Relaxed structures from a DFT study of an adlayer of hfac on Ru(0001)

They can include metastable forms and reference structures, such as a clean host or a free molecule. Learned potentials proposed many of the starting structures, and made any amorphous part.

A slab (C20F24H4O8Ru100), relaxed in rev-vdW-DF2 with the first 50 atoms held:
156
Lattice="13.5531 0 0 -6.7765 11.7373 0 0 0 27.5" pbc="T T F"
Ru 0 1.565 6
Ru 2.711 1.565 6
Ru 5.421 1.565 6
Ru 8.132 1.565 6
Ru 10.842 1.565 6
Ru -1.355 3.912 6
Ru 1.355 3.912 6
Ru 4.066 3.912 6
Ru 6.777 3.912 6
Ru 9.487 3.912 6
Ru -2.711 6.26 6
Ru 0 6.26 6
Ru 2.711 6.26 6
Ru 5.421 6.26 6
Ru 8.132 6.26 6
Ru -4.066 8.607 6
Ru -1.355 8.607 6
Ru 1.355 8.607 6
Ru 4.066 8.607 6
Ru 6.776 8.607 6
Ru -5.421 10.955 6
Ru -2.711 10.955 6
Ru 0 10.955 6
Ru 2.711 10.955 6
Ru 5.421 10.955 6
Ru 1.355 0.782 8.138
Ru 4.066 0.782 8.138
Ru 6.777 0.782 8.138
Ru 9.487 0.782 8.138
Ru 12.198 0.782 8.138
Ru 0 3.13 8.138
Ru 2.711 3.13 8.138
Ru 5.421 3.13 8.138
Ru 8.132 3.13 8.138
Ru 10.843 3.13 8.138
Ru -1.355 5.477 8.138
Ru 1.355 5.477 8.138
Ru 4.066 5.477 8.138
Ru 6.777 5.477 8.138
Ru 9.487 5.477 8.138
Ru -2.711 7.825 8.138
Ru 0 7.825 8.138
Ru 2.711 7.825 8.138
Ru 5.421 7.825 8.138
Ru 8.132 7.825 8.138
Ru -4.066 10.172 8.138
Ru -1.355 10.172 8.138
Ru 1.355 10.172 8.138
Ru 4.066 10.172 8.138
Ru 6.777 10.172 8.138
Ru -4.066 8.619 10.244
Ru 0.008 1.575 10.275
Ru 2.712 1.573 10.272
Ru 5.414 1.577 10.265
Ru 8.152 1.565 10.264
Ru 10.845 1.57 10.274
Ru -1.361 3.896 10.294
Ru 1.364 3.906 10.296
Ru 4.053 3.916 10.277
Ru 6.764 3.917 10.282
Ru 9.501 3.9 10.288
Ru -2.702 6.254 10.255
Ru -0.005 6.25 10.276
Ru 2.707 6.259 10.279
Ru 5.426 6.258 10.273
Ru 8.13 6.251 10.258
Ru -1.353 8.604 10.267
Ru 1.357 8.615 10.281
Ru 4.058 8.62 10.286
Ru 6.768 8.618 10.252
Ru -2.726 10.943 10.281
Ru 5.417 10.949 10.272
Ru -5.41 10.953 10.279
Ru 0.016 10.958 10.262
Ru 2.703 10.951 10.286
Ru 4.077 0.746 12.329
Ru 1.352 0.777 12.32
Ru 6.788 0.79 12.32
Ru 12.25 0.761 12.315
Ru -0.002 3.139 12.339
Ru 5.367 3.13 12.344
Ru 8.111 3.138 12.323
Ru -1.337 5.463 12.329
Ru 1.341 5.46 12.324
Ru 4.055 5.513 12.318
Ru 9.515 5.484 12.308
Ru -0.001 7.781 12.338
Ru 2.729 7.832 12.32
Ru 8.078 7.795 12.341
Ru 5.406 7.868 12.313
Ru -1.33 10.184 12.304
Ru 4.088 10.171 12.319
Ru 6.77 10.181 12.31
Ru 9.515 0.799 12.359
Ru 6.78 5.509 12.359
Ru -2.694 7.825 12.353
Ru -4.051 10.128 12.403
Ru 2.661 3.125 12.536
Ru 1.346 10.145 12.517
Ru 10.874 3.146 12.572
C 9.134 7.189 14.16
O 9.839 1.075 14.347
O 4.934 3.18 14.332
O 7.086 5.948 14.318
H 9.551 6.159 14.337
O 0.402 7.903 14.309
O -3.735 9.551 14.323
H -0.936 10.045 14.263
C 0.18 10.309 14.337
O 4.018 0.524 14.445
O 6.817 0.909 14.388
O 7.962 3.27 14.404
C 3.628 3.46 14.421
C 7.681 7.166 14.371
C -3.392 8.242 14.412
C 10.732 2.073 14.456
C 0.966 9.103 14.501
C 2.574 2.408 14.614
C 10.321 3.49 14.669
F 4.162 5.731 14.795
F 12.478 0.497 14.876
F 3.047 8.095 14.943
F 5.619 8.131 15.003
C 0.244 11.598 15.029
C 3.124 1.151 15.051
C 8.941 3.616 15.087
H 1.706 2.751 15.182
C 11.904 1.653 15.349
H 11.035 4.075 15.257
C 3.404 4.694 15.294
F 2.118 5.118 15.332
F -0.666 2.588 15.422
C 6.951 8.068 15.356
F 7.396 9.336 15.406
C 2.143 8.992 15.456
F -2.01 6.723 15.651
C -2.602 7.947 15.692
F 2.788 10.159 15.65
F -1.653 8.865 15.96
F 1.376 0.282 16.382
C 2.691 0.613 16.434
C 8.647 4.066 16.538
C 7.115 0.06 16.559
F 11.495 1.393 16.6
F 3.81 4.492 16.555
F 6.991 7.56 16.602
F 9.052 5.351 16.699
F 1.774 8.5 16.651
F 7.352 3.976 16.836
F -3.444 7.945 16.761
F -3.384 11.279 16.803
F 8.284 0.638 16.901
F 6.118 0.876 16.957
F 0.223 10.633 17.218
F 2.838 1.576 17.374
F 9.352 3.308 17.41

A slab (C20F24H4O8Ru100), relaxed in rev-vdW-DF2 with the first 50 atoms held:
156
Lattice="13.5531 0 0 -6.7765 11.7373 0 0 0 27.5" pbc="T T F"
Ru 0 1.565 6
Ru 2.711 1.565 6
Ru 5.421 1.565 6
Ru 8.132 1.565 6
Ru 10.842 1.565 6
Ru -1.355 3.912 6
Ru 1.355 3.912 6
Ru 4.066 3.912 6
Ru 6.777 3.912 6
Ru 9.487 3.912 6
Ru -2.711 6.26 6
Ru 0 6.26 6
Ru 2.711 6.26 6
Ru 5.421 6.26 6
Ru 8.132 6.26 6
Ru -4.066 8.607 6
Ru -1.355 8.607 6
Ru 1.355 8.607 6
Ru 4.066 8.607 6
Ru 6.776 8.607 6
Ru -5.421 10.955 6
Ru -2.711 10.955 6
Ru 0 10.955 6
Ru 2.711 10.955 6
Ru 5.421 10.955 6
Ru 1.355 0.782 8.138
Ru 4.066 0.782 8.138
Ru 6.777 0.782 8.138
Ru 9.487 0.782 8.138
Ru 12.198 0.782 8.138
Ru 0 3.13 8.138
Ru 2.711 3.13 8.138
Ru 5.421 3.13 8.138
Ru 8.132 3.13 8.138
Ru 10.843 3.13 8.138
Ru -1.355 5.477 8.138
Ru 1.355 5.477 8.138
Ru 4.066 5.477 8.138
Ru 6.777 5.477 8.138
Ru 9.487 5.477 8.138
Ru -2.711 7.825 8.138
Ru 0 7.825 8.138
Ru 2.711 7.825 8.138
Ru 5.421 7.825 8.138
Ru 8.132 7.825 8.138
Ru -4.066 10.172 8.138
Ru -1.355 10.172 8.138
Ru 1.355 10.172 8.138
Ru 4.066 10.172 8.138
Ru 6.777 10.172 8.138
Ru 0.001 6.252 10.248
Ru -0.007 1.549 10.257
Ru 8.137 1.546 10.27
Ru 10.853 1.543 10.259
Ru 2.702 1.565 10.292
Ru 5.414 1.563 10.271
Ru -1.349 3.918 10.259
Ru 1.356 3.88 10.285
Ru 4.074 3.914 10.27
Ru 6.793 3.909 10.251
Ru 9.503 3.913 10.267
Ru 2.708 6.25 10.283
Ru 5.417 6.246 10.264
Ru -2.722 6.26 10.278
Ru 8.135 6.268 10.285
Ru -4.066 8.618 10.302
Ru -1.363 8.598 10.272
Ru 1.351 8.619 10.253
Ru 4.062 8.599 10.284
Ru 6.777 8.609 10.291
Ru -5.42 10.936 10.282
Ru -2.723 10.95 10.292
Ru 2.707 10.948 10.27
Ru 5.413 10.929 10.283
Ru -0.017 10.962 10.261
Ru 12.182 0.742 12.324
Ru 1.348 0.789 12.321
Ru 4.087 0.792 12.325
Ru 6.793 0.831 12.316
Ru 9.477 0.811 12.313
Ru 8.158 3.103 12.31
Ru 1.27 5.449 12.312
Ru -2.725 7.844 12.334
Ru 5.399 7.786 12.335
Ru 8.145 7.832 12.338
Ru -1.298 10.192 12.337
Ru 6.743 10.168 12.337
Ru 0.026 3.088 12.393
Ru 5.488 3.097 12.377
Ru 10.845 3.1 12.355
Ru 2.747 3.156 12.353
Ru 4.002 5.514 12.441
Ru 6.845 5.462 12.374
Ru 9.535 5.471 12.362
Ru -1.362 5.551 12.432
Ru -0.026 7.845 12.351
Ru 2.679 7.835 12.382
Ru -4.062 10.195 12.393
Ru 3.988 10.161 12.359
Ru 1.326 10.275 12.444
O 4.958 6.614 14.034
O 3.566 4.173 14.054
O -2.792 5.201 14.114
O 0.046 5.222 14.064
O -0.134 9.951 14.113
O 2.678 9.978 14.081
O 6.685 11.486 14.135
C 4.804 3.606 14.326
C 10.892 3.84 14.336
C 6.089 5.878 14.334
C -1.342 3.224 14.377
C -0.052 3.892 14.399
C 1.278 7.974 14.427
C -0.031 8.586 14.357
C 2.568 8.635 14.407
O -3.915 10.575 14.448
C 5.98 4.444 14.467
H 12.224 2.264 14.893
F 8.615 3.387 14.937
H 1.293 6.997 14.916
F 3.832 1.517 14.959
H 6.783 3.98 15.028
F 7.329 7.843 14.979
F -2.306 8.363 15.085
C 4.712 2.49 15.359
C 9.918 3.315 15.379
C 6.971 6.575 15.375
C 6.782 11.213 15.41
C -1 8.136 15.452
F 4.682 8.729 15.542
F 5.906 1.892 15.568
F 1.273 2.316 15.643
F 8.114 5.91 15.612
C -4.332 10.726 15.624
F 4.417 11.451 15.561
F 10.118 2.022 15.681
C 0.756 3.57 15.665
C 3.392 8.351 15.666
F -0.909 6.839 15.777
F 1.746 4.448 15.872
F 3.342 7.061 16.053
C -5.65 10.838 16.108
F -2.038 11.039 16.237
C 5.548 11.511 16.279
F 4.266 2.947 16.546
F 9.978 4.03 16.518
F 6.324 6.708 16.552
F -0.76 8.836 16.579
F 2.866 9.087 16.685
C -3.259 10.848 16.738
F 12.427 1.032 16.794
F -0.056 3.641 16.758
H -5.763 10.772 17.19
F 5.449 10.671 17.325
F -3.263 9.727 17.503
F 3.232 0.153 17.559

A slab (C20F24H4O8Ru100), relaxed in rev-vdW-DF2 with the first 50 atoms held:
156
Lattice="13.5531 0 0 -6.7765 11.7373 0 0 0 27.5" pbc="T T F"
Ru 0 1.565 6
Ru 2.711 1.565 6
Ru 5.421 1.565 6
Ru 8.132 1.565 6
Ru 10.842 1.565 6
Ru -1.355 3.912 6
Ru 1.355 3.912 6
Ru 4.066 3.912 6
Ru 6.777 3.912 6
Ru 9.487 3.912 6
Ru -2.711 6.26 6
Ru 0 6.26 6
Ru 2.711 6.26 6
Ru 5.421 6.26 6
Ru 8.132 6.26 6
Ru -4.066 8.607 6
Ru -1.355 8.607 6
Ru 1.355 8.607 6
Ru 4.066 8.607 6
Ru 6.776 8.607 6
Ru -5.421 10.955 6
Ru -2.711 10.955 6
Ru 0 10.955 6
Ru 2.711 10.955 6
Ru 5.421 10.955 6
Ru 1.355 0.782 8.138
Ru 4.066 0.782 8.138
Ru 6.777 0.782 8.138
Ru 9.487 0.782 8.138
Ru 12.198 0.782 8.138
Ru 0 3.13 8.138
Ru 2.711 3.13 8.138
Ru 5.421 3.13 8.138
Ru 8.132 3.13 8.138
Ru 10.843 3.13 8.138
Ru -1.355 5.477 8.138
Ru 1.355 5.477 8.138
Ru 4.066 5.477 8.138
Ru 6.777 5.477 8.138
Ru 9.487 5.477 8.138
Ru -2.711 7.825 8.138
Ru 0 7.825 8.138
Ru 2.711 7.825 8.138
Ru 5.421 7.825 8.138
Ru 8.132 7.825 8.138
Ru -4.066 10.172 8.138
Ru -1.355 10.172 8.138
Ru 1.355 10.172 8.138
Ru 4.066 10.172 8.138
Ru 6.777 10.172 8.138
Ru 0.01 1.563 10.285
Ru 2.704 1.569 10.281
Ru 5.414 1.575 10.281
Ru 8.134 1.569 10.253
Ru 10.847 1.563 10.284
Ru -1.361 3.919 10.275
Ru 1.361 3.903 10.272
Ru 4.069 3.909 10.293
Ru 6.766 3.913 10.283
Ru 9.497 3.92 10.258
Ru -0.004 6.243 10.295
Ru -2.701 6.274 10.261
Ru 2.721 6.252 10.287
Ru 5.412 6.256 10.293
Ru 8.125 6.261 10.285
Ru -4.068 8.618 10.282
Ru -1.334 8.616 10.272
Ru 1.344 8.581 10.251
Ru 4.067 8.6 10.269
Ru 6.771 8.601 10.259
Ru 2.732 10.948 10.255
Ru 5.431 10.946 10.28
Ru -5.438 10.953 10.259
Ru -2.691 10.95 10.286
Ru -0.008 10.961 10.254
Ru 12.173 0.733 12.307
Ru 4.098 0.794 12.304
Ru 6.84 0.805 12.314
Ru -0.018 3.091 12.343
Ru 2.662 3.107 12.318
Ru 8.196 3.147 12.31
Ru 1.361 5.47 12.321
Ru 6.786 5.48 12.33
Ru 2.692 7.823 12.313
Ru 8.143 7.832 12.336
Ru -2.728 7.857 12.313
Ru -4.057 10.223 12.322
Ru 1.393 10.168 12.288
Ru 4.075 10.16 12.322
Ru 9.456 0.718 12.354
Ru 1.405 0.761 12.372
Ru 5.408 3.13 12.393
Ru 10.825 3.056 12.414
Ru 4.042 5.447 12.376
Ru -1.354 5.486 12.416
Ru 9.483 5.553 12.379
Ru 0.001 7.834 12.378
Ru 5.418 7.836 12.383
Ru -1.335 10.188 12.492
Ru 6.752 10.155 12.482
O 8.114 0.525 14.016
O -1.331 3.168 14.022
O 9.413 3.288 14.057
O -4.768 11.264 14.096
C 9.557 4.648 14.311
C 7.423 9.247 14.343
C 1.127 10.886 14.282
C -1.39 4.513 14.363
O 3.747 5.65 14.389
O -0.227 8.189 14.352
H 8.433 8.765 14.432
C -5.998 10.715 14.378
O 5.425 2.94 14.455
C -2.655 5.203 14.469
O 5.507 7.848 14.536
C -0.916 9.331 14.525
C -0.33 10.633 14.454
F 7.248 5.05 14.897
F 0.915 4.675 15.002
H -2.602 6.136 15.026
F -2.968 8.213 15.045
F 3.12 9.682 15.017
H -0.887 11.434 14.952
C 6.427 8.47 15.099
F 0.037 1.103 15.171
C 8.551 5.126 15.349
C 2.043 10.431 15.442
C 6.82 11.52 15.449
C -0.376 4.798 15.467
C -2.063 9.154 15.51
C 3.722 5.287 15.6
F 5.533 11.117 15.576
C 5.118 3.19 15.659
F 8.761 6.417 15.69
F -2.763 10.273 15.748
F 2.136 7.055 15.81
F -0.509 6.018 15.998
F 2.562 11.486 16.099
C 4.332 4.197 16.224
F 6.948 1.798 16.303
F 1.378 9.672 16.335
F -0.502 3.891 16.46
F 8.595 4.387 16.472
C 2.912 6.232 16.528
F 4.928 1.024 16.614
C 5.698 2.15 16.649
C 6.577 8.267 16.631
F -1.613 8.681 16.688
F -6.13 11.374 16.651
F 6.401 6.971 16.955
F 7.81 8.639 17.035
H 4.194 4.142 17.302
F 3.733 6.991 17.289
F 5.67 8.997 17.304
F 2.127 5.527 17.379
F 5.721 2.583 17.924

A slab (C20F24H4O8Ru100), relaxed in rev-vdW-DF2 with the first 50 atoms held:
156
Lattice="13.5531 0 0 -6.7765 11.7373 0 0 0 27.5" pbc="T T F"
Ru 0 1.565 6
Ru 2.711 1.565 6
Ru 5.421 1.565 6
Ru 8.132 1.565 6
Ru 10.842 1.565 6
Ru -1.355 3.912 6
Ru 1.355 3.912 6
Ru 4.066 3.912 6
Ru 6.777 3.912 6
Ru 9.487 3.912 6
Ru -2.711 6.26 6
Ru 0 6.26 6
Ru 2.711 6.26 6
Ru 5.421 6.26 6
Ru 8.132 6.26 6
Ru -4.066 8.607 6
Ru -1.355 8.607 6
Ru 1.355 8.607 6
Ru 4.066 8.607 6
Ru 6.776 8.607 6
Ru -5.421 10.955 6
Ru -2.711 10.955 6
Ru 0 10.955 6
Ru 2.711 10.955 6
Ru 5.421 10.955 6
Ru 1.355 0.782 8.138
Ru 4.066 0.782 8.138
Ru 6.777 0.782 8.138
Ru 9.487 0.782 8.138
Ru 12.198 0.782 8.138
Ru 0 3.13 8.138
Ru 2.711 3.13 8.138
Ru 5.421 3.13 8.138
Ru 8.132 3.13 8.138
Ru 10.843 3.13 8.138
Ru -1.355 5.477 8.138
Ru 1.355 5.477 8.138
Ru 4.066 5.477 8.138
Ru 6.777 5.477 8.138
Ru 9.487 5.477 8.138
Ru -2.711 7.825 8.138
Ru 0 7.825 8.138
Ru 2.711 7.825 8.138
Ru 5.421 7.825 8.138
Ru 8.132 7.825 8.138
Ru -4.066 10.172 8.138
Ru -1.355 10.172 8.138
Ru 1.355 10.172 8.138
Ru 4.066 10.172 8.138
Ru 6.777 10.172 8.138
Ru 5.412 6.246 10.238
Ru 8.114 6.283 10.245
Ru 0.003 1.555 10.262
Ru 2.705 1.557 10.283
Ru 5.447 1.555 10.272
Ru 8.138 1.57 10.295
Ru 10.828 1.567 10.283
Ru -1.362 3.909 10.269
Ru 1.349 3.908 10.304
Ru 4.061 3.892 10.267
Ru 6.778 3.911 10.285
Ru 9.475 3.925 10.282
Ru -2.702 6.262 10.254
Ru 0 6.27 10.284
Ru 2.71 6.269 10.271
Ru -4.079 8.613 10.268
Ru -1.361 8.599 10.292
Ru 1.363 8.603 10.31
Ru 4.046 8.613 10.255
Ru 6.781 8.626 10.259
Ru -2.717 10.943 10.274
Ru -5.418 10.968 10.289
Ru -0.001 10.953 10.28
Ru 2.693 10.959 10.271
Ru 5.43 10.969 10.269
Ru 6.806 0.758 12.337
Ru 12.201 0.83 12.343
Ru 0.004 3.121 12.305
Ru 2.768 3.128 12.347
Ru 8.106 3.141 12.335
Ru 10.829 3.199 12.325
Ru 1.365 5.47 12.336
Ru 4.082 5.501 12.309
Ru 6.79 5.487 12.307
Ru 9.448 5.504 12.343
Ru 5.458 7.829 12.288
Ru 8.105 7.833 12.313
Ru -4.07 10.147 12.323
Ru -1.341 10.161 12.331
Ru 1.341 10.151 12.325
Ru 4.112 10.189 12.309
Ru 4.116 0.726 12.39
Ru 9.501 0.776 12.359
Ru 5.405 3.137 12.357
Ru -1.3 5.436 12.427
Ru -0.035 7.799 12.365
Ru -2.733 7.857 12.4
Ru 6.713 10.181 12.36
Ru 1.39 0.798 12.457
Ru 2.739 7.825 12.499
O 4.137 3.026 14.145
O -2.355 4.384 14.11
O -0.88 6.777 14.082
O 5.31 9.885 14.054
O 12.26 1.801 14.232
O 1.493 1.851 14.279
C 10.097 5.182 14.341
O 3.999 5.75 14.282
C 5.143 8.498 14.289
O 9.465 0.28 14.375
C -2.075 7.387 14.403
C 3.596 0.647 14.524
C 2.134 0.72 14.512
C 4.47 1.769 14.462
C -3.303 6.62 14.473
C 3.235 6.83 14.503
C 3.706 8.174 14.493
F 1.318 5.481 14.776
F 6.66 0.798 14.881
F 8.838 3.246 14.933
H 9.429 7.122 14.986
F 7.375 7.965 15.046
H 3.106 8.908 15.044
H -2.767 11.512 15.038
F -1.073 9.461 15.124
F -4.946 10.195 15.126
C 9.111 4.542 15.308
C 5.704 1.673 15.38
F 7.936 5.202 15.369
C 2.073 6.467 15.399
C 6.057 8.062 15.439
C 11.915 1.84 15.458
C -1.862 8.409 15.518
F -6.614 11.539 15.53
C -5.282 11.466 15.483
C 9.882 0.367 15.568
F 6.288 2.858 15.553
F -0.122 3.684 15.675
F 1.269 7.495 15.691
F 5.724 6.869 15.955
F -3.016 8.934 15.968
F 1.452 10.42 15.985
C 10.92 1.12 16.117
C -0.785 2.759 16.373
F 6.032 8.963 16.452
F 5.368 1.189 16.591
F 9.6 4.474 16.563
F 2.496 5.926 16.555
F -1.246 7.833 16.571
C 2.275 11.294 16.595
F -4.804 11.654 16.738
F 0.123 2.031 17.073
H 10.945 1.166 17.207
F -1.56 3.392 17.284
F 8.299 0.379 17.364
F 3.084 10.588 17.422

A slab (C25F30H5O10Ru100), relaxed in rev-vdW-DF2 with the first 50 atoms held:
170
Lattice="13.5531 0 0 -6.7765 11.7373 0 0 0 27.5" pbc="T T F"
Ru 0 1.565 6
Ru 2.711 1.565 6
Ru 5.421 1.565 6
Ru 8.132 1.565 6
Ru 10.842 1.565 6
Ru -1.355 3.912 6
Ru 1.355 3.912 6
Ru 4.066 3.912 6
Ru 6.777 3.912 6
Ru 9.487 3.912 6
Ru -2.711 6.26 6
Ru 0 6.26 6
Ru 2.711 6.26 6
Ru 5.421 6.26 6
Ru 8.132 6.26 6
Ru -4.066 8.607 6
Ru -1.355 8.607 6
Ru 1.355 8.607 6
Ru 4.066 8.607 6
Ru 6.776 8.607 6
Ru -5.421 10.955 6
Ru -2.711 10.955 6
Ru 0 10.955 6
Ru 2.711 10.955 6
Ru 5.421 10.955 6
Ru 1.355 0.782 8.138
Ru 4.066 0.782 8.138
Ru 6.777 0.782 8.138
Ru 9.487 0.782 8.138
Ru 12.198 0.782 8.138
Ru 0 3.13 8.138
Ru 2.711 3.13 8.138
Ru 5.421 3.13 8.138
Ru 8.132 3.13 8.138
Ru 10.843 3.13 8.138
Ru -1.355 5.477 8.138
Ru 1.355 5.477 8.138
Ru 4.066 5.477 8.138
Ru 6.777 5.477 8.138
Ru 9.487 5.477 8.138
Ru -2.711 7.825 8.138
Ru 0 7.825 8.138
Ru 2.711 7.825 8.138
Ru 5.421 7.825 8.138
Ru 8.132 7.825 8.138
Ru -4.066 10.172 8.138
Ru -1.355 10.172 8.138
Ru 1.355 10.172 8.138
Ru 4.066 10.172 8.138
Ru 6.777 10.172 8.138
Ru 0.004 1.56 10.269
Ru 2.724 1.559 10.266
Ru 5.405 1.568 10.277
Ru 8.135 1.576 10.272
Ru 10.841 1.559 10.265
Ru -1.352 3.924 10.272
Ru 1.353 3.906 10.265
Ru 4.07 3.907 10.269
Ru 6.79 3.907 10.267
Ru 9.471 3.916 10.277
Ru -2.697 6.254 10.267
Ru -0.016 6.263 10.277
Ru 2.714 6.271 10.272
Ru 5.419 6.254 10.265
Ru 8.136 6.255 10.269
Ru -4.068 8.601 10.265
Ru -1.351 8.602 10.269
Ru 1.369 8.602 10.267
Ru 4.05 8.61 10.277
Ru 6.78 8.619 10.272
Ru -0.002 10.949 10.265
Ru 2.715 10.95 10.269
Ru 5.435 10.949 10.267
Ru -5.437 10.958 10.277
Ru -2.708 10.966 10.272
Ru 1.367 0.803 12.333
Ru 6.781 0.765 12.285
Ru 9.502 0.785 12.311
Ru 12.223 0.778 12.343
Ru 0.015 3.132 12.311
Ru 2.737 3.125 12.343
Ru 10.847 3.113 12.285
Ru 5.434 3.151 12.333
Ru 1.36 5.46 12.285
Ru 4.081 5.48 12.311
Ru 6.802 5.473 12.343
Ru 9.499 5.498 12.333
Ru -2.685 7.821 12.343
Ru 0.012 7.846 12.333
Ru 5.426 7.808 12.285
Ru 8.147 7.827 12.311
Ru -4.062 10.155 12.284
Ru -1.34 10.175 12.311
Ru 1.381 10.168 12.343
Ru 4.078 10.193 12.333
Ru 4.043 0.752 12.537
Ru 8.11 3.099 12.537
Ru -1.378 5.447 12.538
Ru 2.688 7.795 12.538
Ru 6.754 10.142 12.537
O 7.073 0.862 14.237
O 11.137 3.211 14.238
O 1.655 5.558 14.237
O 5.718 7.904 14.237
O -3.77 10.252 14.236
H 1.695 0.642 14.26
H 5.762 2.988 14.26
H 9.825 5.339 14.259
H 0.338 7.685 14.261
H 4.406 10.031 14.261
C 2.826 0.897 14.351
O 12.345 0.888 14.423
O 2.859 3.236 14.422
C 6.892 3.243 14.351
C -2.597 5.593 14.351
O 6.924 5.583 14.422
O -2.564 7.932 14.423
C 1.469 7.94 14.351
O 1.504 10.279 14.422
C 5.537 10.286 14.352
C 7.655 2.026 14.511
C -1.834 4.375 14.51
C 2.234 6.723 14.51
C 6.3 9.068 14.51
C -3.188 11.416 14.509
F 9.716 0.994 14.976
F 0.229 3.347 14.968
F 4.296 5.696 14.976
F 8.361 8.037 14.97
F -1.127 10.385 14.968
C 2.961 2.162 15.06
C 7.027 4.509 15.06
C -2.461 6.858 15.061
C 1.604 9.205 15.061
C 5.672 11.551 15.061
C 8.75 1.797 15.543
C -0.736 4.148 15.538
C 3.329 6.498 15.542
C 7.397 8.84 15.539
C -2.092 11.187 15.539
F 5.264 0.571 15.991
F 9.329 2.919 15.995
F -0.158 5.272 15.988
F 3.906 7.622 15.991
F -5.576 9.962 15.99
F 8.28 1.118 16.604
C 3.053 2.327 16.592
F -1.201 3.468 16.601
C 7.119 4.673 16.592
F 2.861 5.821 16.605
C -2.372 7.022 16.592
F 6.93 8.161 16.602
C 1.692 9.371 16.592
F -2.559 10.505 16.6
C 5.769 11.715 16.592
F 0.166 0.565 16.927
F 4.221 2.923 16.929
F 8.291 5.261 16.93
F -1.206 7.621 16.932
F 2.859 9.966 16.933
F 11.552 0.769 17.035
F 2.053 3.112 17.032
F 6.124 5.465 17.032
F -3.375 7.805 17.032
F 0.691 10.157 17.03
F 2.964 1.147 17.23
F 7.021 3.494 17.229
F -2.46 5.842 17.229
F 1.599 8.192 17.23
F 5.672 10.536 17.23
